Relaxed surfaces of PtGa (P63/mmc)

Miller indices refer to the conventional cell with roughly a = 3.8 Å, c = 5.5 Å. A slab's termination, or an adsorbate's site, needn't be the most stable one. Unless it was free, the lattice is the bulk crystal's, which may come from another functional.

A (10-10) slab (6 Ga and 6 Pt atoms), relaxed in r2SCAN with the first 7 atoms held:
12
Lattice="3.7693 0 0 0 5.4827 0 0 0 22.9249" pbc="T T F"
Ga 0 4.112 6.194
Pt 1.885 0.023 6.986
Pt 1.885 2.719 6.986
Ga 0 1.371 8.027
Ga 1.885 4.112 9.124
Pt 0 0 10.212
Pt 0 2.741 10.212
Ga 1.885 1.371 11.323
Ga 0 4.112 12.4
Pt 1.885 2.766 13.452
Pt 1.885 5.458 13.452
Ga 0 1.371 14.244

A (10-10) slab with H added as an adsorbate (12 Ga, 1 H and 12 Pt atoms), relaxed in r2SCAN with the first 14 atoms held:
25
Lattice="3.7693 5.4827 0 -3.7693 5.4827 0 0 0 22.9249" pbc="T T F"
Ga 0 4.112 6.194
Ga 0 9.595 6.194
Pt -1.885 5.505 6.986
Pt 1.885 5.505 6.986
Pt -1.885 8.201 6.986
Pt 1.885 8.201 6.986
Ga 0 1.371 8.027
Ga 0 6.853 8.027
Ga -1.885 4.112 9.124
Ga 1.885 4.112 9.124
Pt 0 0 10.212
Pt 0 2.741 10.212
Pt 0 5.483 10.212
Pt 0 8.224 10.212
Ga -1.884 6.827 11.324
Ga 1.885 6.88 11.324
Ga 0 4.112 12.392
Ga 0 9.595 12.394
Pt 1.884 2.753 13.421
Pt 1.884 5.472 13.421
Pt -1.883 2.755 13.57
Pt -1.883 5.469 13.57
Ga 0 1.368 14.307
Ga 0 6.856 14.307
H -1.869 4.112 14.675

A (10-10) slab with H added as an adsorbate (12 Ga, 1 H and 12 Pt atoms), relaxed in r2SCAN with the first 14 atoms held:
25
Lattice="3.7693 5.4827 0 -3.7693 5.4827 0 0 0 22.9249" pbc="T T F"
Ga 0 4.112 6.194
Ga 0 9.595 6.194
Pt -1.885 5.505 6.986
Pt 1.885 5.505 6.986
Pt -1.885 8.201 6.986
Pt 1.885 8.201 6.986
Ga 0 1.371 8.027
Ga 0 6.853 8.027
Ga -1.885 4.112 9.124
Ga 1.885 4.112 9.124
Pt 0 0 10.212
Pt 0 2.741 10.212
Pt 0 5.483 10.212
Pt 0 8.224 10.212
Ga -1.906 6.853 11.283
Ga 1.906 6.853 11.283
Ga 0 4.261 12.435
Ga 0 9.446 12.435
Pt -1.73 2.742 13.396
Pt 1.73 2.742 13.396
Pt -2.04 5.483 13.396
Pt 2.04 5.483 13.396
Ga 0 6.853 13.98
Ga 0 1.371 14.691
H 0 1.371 16.247

A (10-10) slab with S added as an adsorbate (12 Ga, 12 Pt and 1 S atoms), relaxed in r2SCAN with the first 14 atoms held:
25
Lattice="3.7693 5.4827 0 -3.7693 5.4827 0 0 0 22.9249" pbc="T T F"
Ga 0 4.112 6.194
Ga 0 9.595 6.194
Pt -1.885 5.505 6.986
Pt 1.885 5.505 6.986
Pt -1.885 8.201 6.986
Pt 1.885 8.201 6.986
Ga 0 1.371 8.027
Ga 0 6.853 8.027
Ga -1.885 4.112 9.124
Ga 1.885 4.112 9.124
Pt 0 0 10.212
Pt 0 2.741 10.212
Pt 0 5.483 10.212
Pt 0 8.224 10.212
Ga -1.905 6.874 11.376
Ga 1.905 6.874 11.376
Ga 0 4.177 12.37
Ga 0 9.346 12.477
Pt -1.97 5.401 13.425
Pt 1.97 5.401 13.425
Pt -1.747 2.714 13.547
Pt 1.747 2.714 13.547
Ga 0 6.81 14.002
Ga 0 1.018 14.66
S 0 3.091 15.398

A (10-10) slab with S added as an adsorbate (12 Ga, 12 Pt and 1 S atoms), relaxed in r2SCAN with the first 14 atoms held:
25
Lattice="3.7693 5.4827 0 -3.7693 5.4827 0 0 0 22.9249" pbc="T T F"
Ga 0 4.112 6.194
Ga 0 9.595 6.194
Pt -1.885 5.505 6.986
Pt 1.885 5.505 6.986
Pt -1.885 8.201 6.986
Pt 1.885 8.201 6.986
Ga 0 1.371 8.027
Ga 0 6.853 8.027
Ga -1.885 4.112 9.124
Ga 1.885 4.112 9.124
Pt 0 0 10.212
Pt 0 2.741 10.212
Pt 0 5.483 10.212
Pt 0 8.224 10.212
Ga -1.885 6.8 11.276
Ga 1.885 6.888 11.386
Ga -0.047 4.147 12.415
Ga 0.047 9.63 12.415
Pt 1.885 2.821 13.242
Pt -1.885 5.5 13.414
Pt 1.885 5.524 13.504
Pt -1.885 2.77 13.586
Ga 0.077 1.474 14.47
Ga -0.077 6.957 14.47
S -1.885 6.301 15.878

A (10-10) slab with S added as an adsorbate (12 Ga, 12 Pt and 1 S atoms), relaxed in r2SCAN with the first 14 atoms held:
25
Lattice="3.7693 5.4827 0 -3.7693 5.4827 0 0 0 22.9249" pbc="T T F"
Ga 0 4.112 6.194
Ga 0 9.595 6.194
Pt -1.885 5.505 6.986
Pt 1.885 5.505 6.986
Pt -1.885 8.201 6.986
Pt 1.885 8.201 6.986
Ga 0 1.371 8.027
Ga 0 6.853 8.027
Ga -1.885 4.112 9.124
Ga 1.885 4.112 9.124
Pt 0 0 10.212
Pt 0 2.741 10.212
Pt 0 5.483 10.212
Pt 0 8.224 10.212
Ga -1.885 6.853 11.266
Ga 1.885 6.853 11.382
Ga 0 4.112 12.42
Ga 0 9.595 12.42
Pt 1.885 2.765 13.315
Pt -1.885 5.459 13.315
Pt 1.885 5.491 13.541
Pt 1.885 8.216 13.541
Ga 0.078 1.371 14.476
Ga -0.078 6.853 14.476
S -1.885 6.853 15.983

A (10-10) slab with S added as an adsorbate (12 Ga, 12 Pt and 1 S atoms), relaxed in r2SCAN with the first 14 atoms held:
25
Lattice="3.7693 5.4827 0 -3.7693 5.4827 0 0 0 22.9249" pbc="T T F"
Ga 0 4.112 6.194
Ga 0 9.595 6.194
Pt -1.885 5.505 6.986
Pt 1.885 5.505 6.986
Pt -1.885 8.201 6.986
Pt 1.885 8.201 6.986
Ga 0 1.371 8.027
Ga 0 6.853 8.027
Ga -1.885 4.112 9.124
Ga 1.885 4.112 9.124
Pt 0 0 10.212
Pt 0 2.741 10.212
Pt 0 5.483 10.212
Pt 0 8.224 10.212
Ga -1.903 6.853 11.316
Ga 1.903 6.853 11.316
Ga 0 4.227 12.422
Ga 0 9.479 12.422
Pt -1.776 2.745 13.415
Pt 1.776 2.745 13.415
Pt -1.993 5.479 13.415
Pt 1.993 5.479 13.415
Ga 0 6.853 14.102
Ga 0 1.371 14.709
S 0 1.371 16.779

A (10-10) slab (12 Ga and 12 Pt atoms), relaxed in r2SCAN with the first 14 atoms held:
24
Lattice="3.7693 5.4827 0 -3.7693 5.4827 0 0 0 22.9249" pbc="T T F"
Ga 0 4.112 6.194
Ga 0 9.595 6.194
Pt -1.885 5.505 6.986
Pt 1.885 5.505 6.986
Pt -1.885 8.201 6.986
Pt 1.885 8.201 6.986
Ga 0 1.371 8.027
Ga 0 6.853 8.027
Ga -1.885 4.112 9.124
Ga 1.885 4.112 9.124
Pt 0 0 10.212
Pt 0 2.741 10.212
Pt 0 5.483 10.212
Pt 0 8.224 10.212
Ga -1.886 6.85 11.335
Ga 1.886 6.85 11.335
Ga 0 4.116 12.394
Ga 0 9.586 12.41
Pt -1.873 2.759 13.454
Pt 1.873 2.759 13.454
Pt -1.88 5.454 13.455
Pt 1.88 5.454 13.455
Ga 0 1.355 14.241
Ga 0 6.864 14.25
